Relaxed structures from a DFT study of N at the (11-21)[1-100] symmetric tilt grain boundary in hcp Ru

They can include metastable forms and reference structures, such as a clean host or a free molecule. Learned potentials proposed many of the starting structures, and made any amorphous part.

A periodic cell (NRu160), relaxed in r2SCAN with the first 28 atoms held:
161
Lattice="9.3673 0 0 -4.6836 8.9433 0 0 0 25.8807" pbc="T T T"
Ru 2.342 2.517 0
Ru 7.025 2.517 0
Ru 0 6.989 0
Ru 4.684 6.989 0
Ru 1.033 0.376 0.723
Ru 5.717 0.376 0.723
Ru -1.309 4.848 0.723
Ru 3.375 4.848 0.723
Ru 0.158 2.822 1.337
Ru 4.842 2.822 1.337
Ru -2.184 7.294 1.337
Ru 2.5 7.294 1.337
Ru 3.35 0.806 1.944
Ru 8.034 0.806 1.944
Ru 1.008 5.278 1.944
Ru 5.692 5.278 1.944
Ru 1.333 0.806 23.937
Ru 6.017 0.806 23.937
Ru -1.008 5.278 23.937
Ru 3.675 5.278 23.937
Ru -0.158 2.822 24.543
Ru 4.526 2.822 24.543
Ru -2.5 7.294 24.543
Ru 2.184 7.294 24.543
Ru 3.65 0.376 25.157
Ru 8.334 0.376 25.157
Ru 1.309 4.848 25.157
Ru 5.992 4.848 25.157
Ru 2.498 3.229 2.603
Ru 7.18 3.227 2.603
Ru 0.157 7.7 2.604
Ru 4.839 7.702 2.599
Ru 0.972 1.201 3.241
Ru 5.655 1.202 3.243
Ru -1.37 5.674 3.241
Ru 3.313 5.675 3.242
Ru 0.187 3.657 3.879
Ru 4.871 3.656 3.88
Ru -2.155 8.124 3.872
Ru 2.53 8.128 3.88
Ru 3.306 1.627 4.529
Ru 7.993 1.626 4.532
Ru 0.965 6.098 4.534
Ru 5.652 6.097 4.521
Ru 2.525 4.074 5.176
Ru 7.21 4.069 5.178
Ru 0.186 8.541 5.175
Ru 4.872 8.538 5.177
Ru 0.967 2.045 5.819
Ru 5.653 2.037 5.824
Ru -1.376 6.508 5.821
Ru 3.311 6.507 5.823
Ru 2.527 0.01 6.465
Ru 7.208 0.004 6.457
Ru 0.18 4.475 6.461
Ru 4.871 4.483 6.456
Ru 7.988 2.446 7.095
Ru 3.32 2.465 7.079
Ru 0.968 6.91 7.096
Ru 5.649 6.918 7.109
Ru 0.161 0.424 7.704
Ru 4.856 0.406 7.733
Ru -2.159 4.878 7.741
Ru 2.53 4.878 7.749
Ru 0.965 2.868 8.388
Ru 5.65 2.86 8.389
Ru -1.355 7.291 8.366
Ru 3.316 7.324 8.39
Ru 2.589 0.824 8.92
Ru 0.189 5.292 9.047
Ru 4.868 5.279 9.047
Ru 7.21 0.825 9.058
Ru -3.769 7.699 9.61
Ru -1.375 3.3 9.686
Ru 3.315 3.282 9.703
Ru 0.971 7.745 9.694
Ru 0.038 1.283 10.333
Ru 4.877 1.268 10.327
Ru -2.187 5.716 10.333
Ru 2.493 5.707 10.335
N 1.774 0.31 10.666
Ru 1.007 3.684 11
Ru 5.689 3.672 10.995
Ru -1.245 8.142 11.023
Ru 3.3 8.106 11.011
Ru 7.18 1.648 11.597
Ru 0.165 6.1 11.622
Ru 4.853 6.123 11.586
Ru 2.497 1.707 11.816
Ru -1.313 4.093 12.23
Ru 3.397 4.135 12.24
Ru 1.019 8.566 12.219
Ru -3.663 8.485 12.334
Ru 4.724 1.968 12.933
Ru -0.047 1.951 12.993
Ru -2.351 6.39 12.992
Ru 2.317 6.427 12.97
Ru 1.314 4.074 13.672
Ru 5.996 4.08 13.685
Ru -1.028 8.562 13.692
Ru 3.634 8.553 13.685
Ru 2.155 1.644 14.344
Ru 6.871 1.636 14.304
Ru -0.151 6.107 14.29
Ru 4.524 6.101 14.273
Ru -1.004 3.657 14.906
Ru 3.67 3.658 14.901
Ru -3.348 8.123 14.929
Ru 1.323 8.133 14.913
Ru -0.151 1.234 15.573
Ru 4.522 1.235 15.573
Ru -2.504 5.702 15.576
Ru 2.182 5.705 15.561
Ru 1.368 3.269 16.218
Ru 6.055 3.26 16.208
Ru -0.977 7.732 16.206
Ru 3.709 7.73 16.205
Ru 6.831 0.808 16.847
Ru -0.192 5.286 16.846
Ru 4.494 5.277 16.837
Ru 2.149 0.807 16.863
Ru -0.969 2.84 17.494
Ru 3.715 2.842 17.499
Ru -3.312 7.308 17.506
Ru 1.375 7.311 17.493
Ru -0.186 0.396 18.149
Ru 4.498 0.398 18.143
Ru -2.528 4.869 18.148
Ru 2.156 4.872 18.147
Ru 1.369 2.433 18.791
Ru 6.054 2.431 18.787
Ru -0.973 6.904 18.79
Ru 3.712 6.902 18.786
Ru -0.184 4.465 19.422
Ru 4.501 4.465 19.422
Ru -2.525 8.935 19.431
Ru 2.158 8.935 19.423
Ru -0.972 2.029 20.058
Ru 3.712 2.029 20.058
Ru -3.313 6.499 20.062
Ru 1.369 6.501 20.059
Ru 2.156 4.061 20.703
Ru 6.839 4.059 20.702
Ru -0.186 8.532 20.703
Ru 4.497 8.531 20.703
Ru 1.373 1.62 21.353
Ru 6.057 1.619 21.35
Ru -0.968 6.09 21.351
Ru 3.715 6.09 21.351
Ru -0.189 3.649 22.002
Ru 4.494 3.649 22.001
Ru -2.531 8.122 22.002
Ru 2.153 8.121 22.001
Ru 3.71 1.199 22.639
Ru 8.393 1.198 22.639
Ru 1.369 5.67 22.639
Ru 6.053 5.669 22.638
Ru 2.185 3.225 23.278
Ru 6.869 3.225 23.278
Ru -0.157 7.696 23.279
Ru 4.527 7.696 23.279

A periodic cell (NRu159), relaxed in r2SCAN with the first 28 atoms held:
160
Lattice="9.3673 0 0 -4.6836 8.9433 0 0 0 25.8807" pbc="T T T"
Ru 2.342 2.517 0
Ru 7.025 2.517 0
Ru 0 6.989 0
Ru 4.684 6.989 0
Ru 1.033 0.376 0.723
Ru 5.717 0.376 0.723
Ru -1.309 4.848 0.723
Ru 3.375 4.848 0.723
Ru 0.158 2.822 1.337
Ru 4.842 2.822 1.337
Ru -2.184 7.294 1.337
Ru 2.5 7.294 1.337
Ru 3.35 0.806 1.944
Ru 8.034 0.806 1.944
Ru 1.008 5.278 1.944
Ru 5.692 5.278 1.944
Ru 1.333 0.806 23.937
Ru 6.017 0.806 23.937
Ru -1.008 5.278 23.937
Ru 3.675 5.278 23.937
Ru -0.158 2.822 24.543
Ru 4.526 2.822 24.543
Ru -2.5 7.294 24.543
Ru 2.184 7.294 24.543
Ru 3.65 0.376 25.157
Ru 8.334 0.376 25.157
Ru 1.309 4.848 25.157
Ru 5.992 4.848 25.157
Ru 2.489 3.222 2.609
Ru 7.173 3.223 2.61
Ru 0.147 7.693 2.608
Ru 4.831 7.693 2.608
Ru 0.962 1.193 3.251
Ru 5.645 1.193 3.253
Ru -1.381 5.663 3.251
Ru 3.303 5.664 3.251
Ru 0.174 3.645 3.886
Ru 4.859 3.645 3.885
Ru -2.166 8.115 3.886
Ru 2.516 8.116 3.887
Ru 3.292 1.611 4.542
Ru 7.978 1.61 4.539
Ru 0.949 6.082 4.544
Ru 5.636 6.083 4.541
Ru 7.193 4.045 5.189
Ru 2.505 4.052 5.19
Ru 0.166 8.517 5.191
Ru 4.849 8.524 5.189
Ru 0.945 2.015 5.833
Ru 5.63 2.016 5.827
Ru -1.396 6.491 5.838
Ru 3.288 6.49 5.837
Ru 0.155 4.457 6.478
Ru 4.839 4.458 6.467
Ru -2.185 8.923 6.476
Ru 2.499 8.924 6.476
Ru 3.285 2.412 7.105
Ru 7.963 2.422 7.137
Ru 0.943 6.888 7.113
Ru 5.626 6.894 7.106
Ru 0.159 0.376 7.756
Ru 4.842 0.385 7.751
Ru -2.195 4.864 7.762
Ru 2.49 4.854 7.756
Ru 0.935 2.818 8.393
Ru 5.615 2.818 8.391
Ru -1.404 7.292 8.416
Ru 3.271 7.302 8.41
Ru 0.149 5.239 9.047
Ru 4.826 5.276 9.039
Ru 2.497 0.794 9.058
Ru 7.166 0.781 9.06
Ru -1.412 3.209 9.664
Ru 3.281 3.249 9.712
Ru -3.74 7.715 9.697
Ru 0.913 7.671 9.724
Ru 0.13 1.239 10.318
Ru 4.812 1.198 10.313
Ru -2.246 5.64 10.349
Ru 2.456 5.694 10.349
Ru 5.568 3.608 10.919
Ru 0.978 3.605 10.984
Ru -1.352 8.125 10.998
Ru 3.311 8.136 11.007
Ru 2.5 1.611 11.628
Ru 4.777 6.115 11.606
Ru 7.13 1.666 11.684
Ru 0.055 5.894 11.742
N -1.713 4.96 12.117
Ru 3.32 4.075 12.215
Ru 0.976 8.527 12.179
Ru -3.712 8.596 12.2
Ru -0.043 2.006 12.904
Ru 4.743 1.984 12.917
Ru 2.336 6.434 12.937
Ru -2.365 6.564 12.977
Ru 6.335 4.047 13.393
Ru 1.305 4.125 13.666
Ru -1.006 8.621 13.68
Ru 3.677 8.553 13.687
Ru 4.604 6.082 14.233
Ru 2.188 1.685 14.273
Ru 6.945 1.684 14.29
Ru -0.106 6.183 14.336
Ru -0.924 3.687 14.924
Ru 3.75 3.688 14.863
Ru -3.342 8.174 14.91
Ru 1.364 8.184 14.894
Ru -0.118 1.265 15.55
Ru -2.452 5.733 15.529
Ru 2.22 5.734 15.537
Ru 4.555 1.276 15.551
Ru 1.428 3.297 16.184
Ru 6.085 3.305 16.154
Ru 3.745 7.748 16.178
Ru -0.954 7.779 16.208
Ru 6.868 0.845 16.83
Ru 2.189 0.852 16.828
Ru -0.147 5.322 16.839
Ru 4.533 5.306 16.821
Ru -0.927 2.881 17.458
Ru 3.756 2.876 17.477
Ru -3.281 7.342 17.471
Ru 1.408 7.343 17.475
Ru -0.162 0.428 18.126
Ru 4.528 0.428 18.13
Ru -2.497 4.9 18.116
Ru 2.191 4.902 18.131
Ru 1.399 2.459 18.773
Ru 6.084 2.464 18.758
Ru -0.947 6.93 18.777
Ru 3.738 6.926 18.772
Ru 2.18 0.015 19.41
Ru 6.866 0.019 19.409
Ru -0.162 4.484 19.413
Ru 4.527 4.489 19.408
Ru -0.949 2.048 20.049
Ru 3.735 2.051 20.044
Ru -3.291 6.519 20.044
Ru 1.39 6.522 20.046
Ru 2.175 4.079 20.692
Ru 6.858 4.076 20.689
Ru -0.169 8.55 20.692
Ru 4.516 8.547 20.689
Ru 1.389 1.634 21.336
Ru 6.072 1.635 21.337
Ru -0.954 6.105 21.342
Ru 3.732 6.106 21.339
Ru -0.177 3.662 21.994
Ru 4.505 3.661 21.992
Ru -2.521 8.134 21.994
Ru 2.164 8.134 21.994
Ru 3.721 1.208 22.63
Ru 8.405 1.208 22.628
Ru 1.379 5.679 22.631
Ru 6.062 5.678 22.631
Ru 2.19 3.23 23.273
Ru 6.874 3.23 23.272
Ru -0.152 7.702 23.274
Ru 4.532 7.701 23.273

A slab (NRu160, net moment 3.2 μB), relaxed in r2SCAN with the first 28 atoms held:
161
Lattice="9.3673 0 0 -4.6836 8.9433 0 0 0 37.85" pbc="T T F"
Ru 1.324 0.808 16.659
Ru 6.008 0.808 16.659
Ru -1.018 5.279 16.659
Ru 3.666 5.279 16.659
Ru -0.171 2.824 17.26
Ru 4.512 2.824 17.26
Ru -2.513 7.295 17.26
Ru 2.17 7.295 17.26
Ru 3.639 0.375 17.881
Ru 8.323 0.375 17.881
Ru 1.298 4.847 17.881
Ru 5.981 4.847 17.881
Ru 2.342 2.521 18.608
Ru 7.025 2.521 18.608
Ru 0 6.993 18.608
Ru 4.683 6.993 18.608
Ru 1.017 0.392 19.326
Ru 5.701 0.392 19.326
Ru -1.324 4.863 19.326
Ru 3.359 4.863 19.326
Ru 0.151 2.844 19.934
Ru 4.834 2.844 19.934
Ru -2.191 7.316 19.934
Ru 2.492 7.316 19.934
Ru 3.34 0.829 20.549
Ru 8.024 0.829 20.549
Ru 0.998 5.301 20.549
Ru 5.682 5.301 20.549
Ru 1.373 4.047 6.497
Ru 6.057 4.047 6.497
Ru -0.969 8.519 6.497
Ru 3.715 8.519 6.497
Ru 2.156 1.637 7.053
Ru 6.84 1.637 7.053
Ru -0.186 6.109 7.053
Ru 4.498 6.109 7.053
Ru -0.954 3.683 7.612
Ru 3.73 3.683 7.612
Ru -3.296 8.154 7.612
Ru 1.388 8.154 7.612
Ru -0.179 1.22 8.223
Ru 4.505 1.22 8.223
Ru -2.521 5.691 8.223
Ru 2.163 5.691 8.223
Ru 1.352 3.259 8.921
Ru 6.036 3.259 8.921
Ru -0.989 7.731 8.921
Ru 3.694 7.731 8.921
Ru 2.14 0.817 9.546
Ru 6.824 0.817 9.546
Ru -0.202 5.289 9.546
Ru 4.482 5.289 9.546
Ru -0.976 2.84 10.2
Ru 3.708 2.84 10.2
Ru -3.318 7.312 10.2
Ru 1.366 7.312 10.2
Ru -0.197 0.406 10.84
Ru 4.486 0.406 10.84
Ru -2.539 4.878 10.84
Ru 2.144 4.878 10.84
Ru 1.364 2.434 11.5
Ru 6.047 2.434 11.5
Ru -0.978 6.905 11.5
Ru 3.705 6.905 11.5
Ru -0.194 4.467 12.13
Ru 4.49 4.467 12.13
Ru -2.536 8.939 12.13
Ru 2.148 8.939 12.13
Ru -0.981 2.031 12.766
Ru 3.703 2.031 12.766
Ru -3.322 6.503 12.766
Ru 1.361 6.503 12.766
Ru 2.146 4.063 13.412
Ru 6.83 4.063 13.412
Ru -0.196 8.534 13.412
Ru 4.488 8.534 13.412
Ru 1.364 1.619 14.065
Ru 6.048 1.62 14.065
Ru -0.978 6.091 14.065
Ru 3.706 6.091 14.065
Ru -0.199 3.65 14.716
Ru 4.484 3.651 14.715
Ru -2.541 8.122 14.716
Ru 2.142 8.122 14.716
Ru 3.701 1.198 15.354
Ru 8.385 1.198 15.355
Ru 1.359 5.67 15.355
Ru 6.043 5.67 15.355
Ru 2.178 3.226 15.995
Ru 6.861 3.226 15.995
Ru -0.164 7.698 15.995
Ru 4.519 7.698 15.995
Ru 2.49 3.248 21.212
Ru 7.174 3.248 21.212
Ru 0.149 7.719 21.212
Ru 4.832 7.719 21.213
Ru 0.962 1.222 21.85
Ru 5.646 1.222 21.849
Ru -1.38 5.694 21.851
Ru 3.304 5.693 21.851
Ru 0.178 3.671 22.487
Ru 4.861 3.673 22.488
Ru -2.165 8.143 22.488
Ru 2.52 8.143 22.487
Ru 3.299 1.639 23.14
Ru 7.982 1.639 23.142
Ru 0.958 6.111 23.141
Ru 5.64 6.112 23.143
Ru 2.518 4.08 23.79
Ru 7.201 4.081 23.789
Ru 0.176 8.553 23.788
Ru 4.859 8.552 23.789
Ru 0.957 2.05 24.436
Ru 5.642 2.053 24.435
Ru -1.384 6.525 24.434
Ru 3.298 6.526 24.436
Ru 2.515 0.019 25.077
Ru 7.199 0.018 25.078
Ru 0.175 4.494 25.073
Ru 4.855 4.492 25.078
Ru 3.298 2.455 25.719
Ru 7.986 2.454 25.713
Ru 0.958 6.929 25.72
Ru 5.643 6.927 25.719
Ru -2.163 4.896 26.346
Ru 0.179 0.423 26.356
Ru 4.859 0.424 26.353
Ru 2.519 4.896 26.352
Ru 0.957 2.868 27.006
Ru 5.64 2.868 27.007
Ru -1.392 7.342 27.015
Ru 3.302 7.338 27.012
Ru 4.862 5.306 27.643
Ru 2.518 0.822 27.657
Ru 7.199 0.836 27.65
Ru 0.167 5.305 27.65
Ru -1.392 3.288 28.299
Ru 3.3 3.286 28.295
Ru 0.958 7.75 28.312
Ru -3.732 7.752 28.317
Ru 0.16 1.246 28.924
Ru 4.84 1.256 28.921
Ru -2.168 5.718 28.915
Ru 2.518 5.718 28.931
Ru 0.973 3.681 29.606
Ru 5.663 3.691 29.619
Ru -1.351 8.131 29.624
Ru 3.287 8.166 29.622
Ru 2.536 1.666 30.22
Ru 7.231 1.666 30.221
Ru 0.255 6.142 30.233
Ru 4.825 6.103 30.347
Ru -1.364 4.106 30.788
Ru 3.284 4.059 30.802
Ru 0.959 8.589 30.794
Ru -3.701 8.576 30.852
Ru 0.195 2.062 31.339
Ru 4.872 2.05 31.357
Ru -2.199 6.441 31.369
Ru 2.471 6.519 31.372
N 5.439 7.024 31.985

A slab (NRu160, net moment 4.2 μB), relaxed in r2SCAN with the first 28 atoms held:
161
Lattice="9.3673 0 0 -4.6836 8.9433 0 0 0 37.85" pbc="T T F"
Ru 1.324 0.808 16.659
Ru 6.008 0.808 16.659
Ru -1.018 5.279 16.659
Ru 3.666 5.279 16.659
Ru -0.171 2.824 17.26
Ru 4.512 2.824 17.26
Ru -2.513 7.295 17.26
Ru 2.17 7.295 17.26
Ru 3.639 0.375 17.881
Ru 8.323 0.375 17.881
Ru 1.298 4.847 17.881
Ru 5.981 4.847 17.881
Ru 2.342 2.521 18.608
Ru 7.025 2.521 18.608
Ru 0 6.993 18.608
Ru 4.683 6.993 18.608
Ru 1.017 0.392 19.326
Ru 5.701 0.392 19.326
Ru -1.324 4.863 19.326
Ru 3.359 4.863 19.326
Ru 0.151 2.844 19.934
Ru 4.834 2.844 19.934
Ru -2.191 7.316 19.934
Ru 2.492 7.316 19.934
Ru 3.34 0.829 20.549
Ru 8.024 0.829 20.549
Ru 0.998 5.301 20.549
Ru 5.682 5.301 20.549
N 5.081 7.454 5.875
Ru 6.079 4.026 6.489
Ru 1.387 4.057 6.494
Ru -0.921 8.524 6.482
Ru 3.693 8.588 6.521
Ru 6.797 1.65 7.039
Ru 4.48 6.03 6.998
Ru 2.16 1.659 7.057
Ru -0.193 6.094 7.055
Ru -3.292 8.113 7.494
Ru -0.95 3.66 7.617
Ru 3.723 3.655 7.616
Ru 1.386 8.151 7.615
Ru 4.504 1.208 8.244
Ru -2.5 5.657 8.248
Ru 2.163 5.692 8.235
Ru -0.168 1.225 8.267
Ru 6.032 3.248 8.923
Ru 1.36 3.262 8.928
Ru -1.015 7.734 8.912
Ru 3.69 7.719 8.925
Ru 2.14 0.835 9.547
Ru -0.207 5.287 9.541
Ru 4.487 5.294 9.542
Ru 6.831 0.815 9.55
Ru -0.977 2.842 10.21
Ru 3.708 2.84 10.202
Ru -3.324 7.311 10.169
Ru 1.365 7.31 10.193
Ru -0.197 0.406 10.841
Ru 4.484 0.401 10.839
Ru -2.54 4.879 10.84
Ru 2.146 4.882 10.84
Ru 1.361 2.436 11.504
Ru 6.046 2.432 11.503
Ru -0.979 6.91 11.498
Ru 3.703 6.909 11.497
Ru -0.195 4.468 12.133
Ru 4.49 4.466 12.136
Ru -2.539 8.936 12.123
Ru 2.147 8.94 12.13
Ru -0.98 2.031 12.767
Ru 3.701 2.027 12.766
Ru -3.325 6.503 12.763
Ru 1.36 6.502 12.766
Ru 2.146 4.063 13.415
Ru 6.83 4.064 13.412
Ru -0.196 8.533 13.413
Ru 4.486 8.533 13.412
Ru 1.364 1.617 14.065
Ru 6.047 1.619 14.066
Ru -0.979 6.093 14.064
Ru 3.705 6.092 14.065
Ru -0.2 3.651 14.715
Ru 4.483 3.651 14.711
Ru -2.543 8.121 14.714
Ru 2.142 8.122 14.715
Ru 3.701 1.198 15.355
Ru 8.383 1.198 15.356
Ru 1.358 5.67 15.354
Ru 6.043 5.671 15.352
Ru 2.177 3.226 15.995
Ru 6.861 3.227 15.996
Ru -0.164 7.698 15.996
Ru 4.519 7.697 15.994
Ru 2.49 3.248 21.213
Ru 7.174 3.248 21.213
Ru 0.148 7.719 21.213
Ru 4.832 7.72 21.212
Ru 5.645 1.221 21.85
Ru -1.38 5.693 21.85
Ru 3.303 5.693 21.85
Ru 0.962 1.221 21.85
Ru 0.177 3.672 22.487
Ru 4.861 3.672 22.487
Ru -2.165 8.143 22.487
Ru 2.519 8.144 22.487
Ru 3.298 1.64 23.141
Ru 7.982 1.64 23.141
Ru 0.957 6.111 23.141
Ru 5.64 6.111 23.141
Ru 2.517 4.081 23.789
Ru 7.201 4.081 23.789
Ru 0.176 8.552 23.789
Ru 4.859 8.552 23.789
Ru 0.957 2.053 24.435
Ru 5.641 2.053 24.435
Ru -1.385 6.524 24.435
Ru 3.299 6.524 24.435
Ru 2.515 0.02 25.076
Ru 7.198 0.02 25.076
Ru 0.173 4.492 25.076
Ru 4.857 4.492 25.076
Ru 3.3 2.455 25.716
Ru 7.984 2.455 25.716
Ru 0.958 6.927 25.716
Ru 5.642 6.927 25.716
Ru 0.176 0.423 26.352
Ru 4.86 0.423 26.352
Ru -2.165 4.894 26.352
Ru 2.518 4.894 26.352
Ru 0.955 2.869 27.009
Ru 5.639 2.869 27.009
Ru -1.387 7.341 27.009
Ru 3.297 7.341 27.009
Ru 2.52 0.831 27.65
Ru 7.203 0.831 27.65
Ru 0.178 5.302 27.65
Ru 4.861 5.302 27.65
Ru -1.389 3.279 28.304
Ru 3.295 3.279 28.304
Ru -3.731 7.751 28.304
Ru 0.953 7.751 28.304
Ru 0.164 1.25 28.927
Ru 4.847 1.25 28.927
Ru -2.178 5.721 28.927
Ru 2.505 5.721 28.927
Ru 0.974 3.681 29.625
Ru 5.658 3.681 29.625
Ru -1.368 8.153 29.625
Ru 3.316 8.153 29.625
Ru 2.541 1.672 30.236
Ru 7.225 1.672 30.236
Ru 0.199 6.144 30.236
Ru 4.883 6.144 30.236
Ru -1.375 4.098 30.796
Ru 3.309 4.098 30.796
Ru -3.717 8.57 30.796
Ru 0.967 8.57 30.796
Ru 0.185 2.038 31.352
Ru 4.869 2.038 31.352
Ru -2.157 6.51 31.352
Ru 2.527 6.509 31.352

A slab (NRu160, net moment 1 μB), relaxed in r2SCAN with the first 28 atoms held:
161
Lattice="9.3673 0 0 -4.6836 8.9433 0 0 0 37.85" pbc="T T F"
Ru 1.324 0.808 16.659
Ru 6.008 0.808 16.659
Ru -1.018 5.279 16.659
Ru 3.666 5.279 16.659
Ru -0.171 2.824 17.26
Ru 4.512 2.824 17.26
Ru -2.513 7.295 17.26
Ru 2.17 7.295 17.26
Ru 3.639 0.375 17.881
Ru 8.323 0.375 17.881
Ru 1.298 4.847 17.881
Ru 5.981 4.847 17.881
Ru 2.342 2.521 18.608
Ru 7.025 2.521 18.608
Ru 0 6.993 18.608
Ru 4.683 6.993 18.608
Ru 1.017 0.392 19.326
Ru 5.701 0.392 19.326
Ru -1.324 4.863 19.326
Ru 3.359 4.863 19.326
Ru 0.151 2.844 19.934
Ru 4.834 2.844 19.934
Ru -2.191 7.316 19.934
Ru 2.492 7.316 19.934
Ru 3.34 0.829 20.549
Ru 8.024 0.829 20.549
Ru 0.998 5.301 20.549
Ru 5.682 5.301 20.549
Ru 1.372 4.048 6.491
Ru 6.055 4.048 6.491
Ru -0.97 8.52 6.491
Ru 3.714 8.52 6.491
Ru 2.156 1.632 7.056
Ru 6.84 1.632 7.056
Ru -0.186 6.103 7.056
Ru 4.498 6.104 7.056
Ru -0.954 3.68 7.614
Ru 3.73 3.68 7.614
Ru -3.295 8.152 7.614
Ru 1.388 8.152 7.614
Ru -0.177 1.22 8.222
Ru 4.507 1.22 8.222
Ru -2.519 5.691 8.222
Ru 2.165 5.691 8.222
Ru 1.351 3.26 8.921
Ru 6.035 3.26 8.921
Ru -0.99 7.732 8.921
Ru 3.693 7.732 8.921
Ru 2.139 0.818 9.547
Ru 6.823 0.818 9.546
Ru -0.202 5.289 9.547
Ru 4.481 5.289 9.546
Ru -0.976 2.84 10.2
Ru 3.708 2.84 10.199
Ru -3.318 7.312 10.199
Ru 1.366 7.312 10.2
Ru -0.197 0.406 10.841
Ru 4.487 0.406 10.841
Ru -2.538 4.878 10.841
Ru 2.145 4.878 10.841
Ru 1.364 2.434 11.499
Ru 6.048 2.434 11.499
Ru -0.978 6.906 11.499
Ru 3.706 6.906 11.499
Ru -0.194 4.467 12.13
Ru 4.49 4.467 12.13
Ru -2.536 8.939 12.13
Ru 2.148 8.939 12.13
Ru -0.981 2.031 12.766
Ru 3.703 2.031 12.766
Ru -3.322 6.503 12.766
Ru 1.361 6.503 12.766
Ru 2.146 4.062 13.412
Ru 6.83 4.063 13.412
Ru -0.196 8.534 13.412
Ru 4.488 8.534 13.412
Ru 1.364 1.619 14.065
Ru 6.048 1.62 14.065
Ru -0.978 6.091 14.065
Ru 3.706 6.091 14.065
Ru -0.199 3.65 14.716
Ru 4.485 3.651 14.715
Ru -2.541 8.122 14.716
Ru 2.143 8.122 14.716
Ru 3.701 1.198 15.354
Ru 8.385 1.198 15.354
Ru 1.359 5.67 15.354
Ru 6.043 5.67 15.354
Ru 2.178 3.226 15.995
Ru 6.861 3.226 15.995
Ru -0.164 7.698 15.995
Ru 4.519 7.698 15.995
Ru 2.49 3.248 21.212
Ru 7.174 3.248 21.212
Ru 0.149 7.719 21.212
Ru 4.832 7.719 21.213
Ru 0.962 1.222 21.85
Ru 5.645 1.222 21.849
Ru -1.38 5.694 21.851
Ru 3.303 5.693 21.851
Ru 0.178 3.672 22.487
Ru 4.861 3.673 22.488
Ru -2.165 8.144 22.488
Ru 2.519 8.143 22.487
Ru 3.298 1.639 23.14
Ru 7.982 1.64 23.143
Ru 0.958 6.112 23.141
Ru 5.64 6.112 23.142
Ru 2.518 4.08 23.79
Ru 7.201 4.081 23.789
Ru 0.176 8.554 23.788
Ru 4.859 8.552 23.789
Ru 0.957 2.05 24.436
Ru 5.642 2.053 24.435
Ru -1.384 6.525 24.434
Ru 3.298 6.527 24.436
Ru 2.515 0.019 25.077
Ru 7.198 0.018 25.078
Ru 0.174 4.495 25.073
Ru 4.854 4.493 25.078
Ru 3.298 2.456 25.719
Ru 7.986 2.454 25.713
Ru 0.957 6.929 25.72
Ru 5.643 6.928 25.719
Ru -2.164 4.896 26.346
Ru 0.178 0.423 26.356
Ru 4.859 0.424 26.352
Ru 2.519 4.896 26.352
Ru 0.956 2.868 27.006
Ru 5.639 2.868 27.007
Ru -1.393 7.342 27.015
Ru 3.302 7.338 27.012
Ru 4.861 5.306 27.643
Ru 2.518 0.822 27.657
Ru 7.198 0.836 27.65
Ru 0.167 5.305 27.65
Ru -1.393 3.289 28.299
Ru 3.299 3.287 28.295
Ru -3.733 7.752 28.317
Ru 0.958 7.75 28.312
Ru 0.159 1.247 28.924
Ru 4.839 1.257 28.921
Ru -2.168 5.719 28.915
Ru 2.517 5.719 28.931
Ru 0.972 3.681 29.606
Ru 5.662 3.692 29.618
Ru -1.352 8.131 29.624
Ru 3.286 8.166 29.622
Ru 2.535 1.666 30.22
Ru 7.23 1.667 30.221
Ru 0.255 6.143 30.232
Ru 4.825 6.103 30.347
Ru -1.366 4.107 30.789
Ru 3.284 4.06 30.802
Ru 0.959 8.589 30.794
Ru -3.702 8.576 30.852
Ru 0.193 2.062 31.339
Ru 4.872 2.051 31.357
Ru -2.2 6.441 31.369
Ru 2.471 6.52 31.372
N 5.439 7.024 31.985
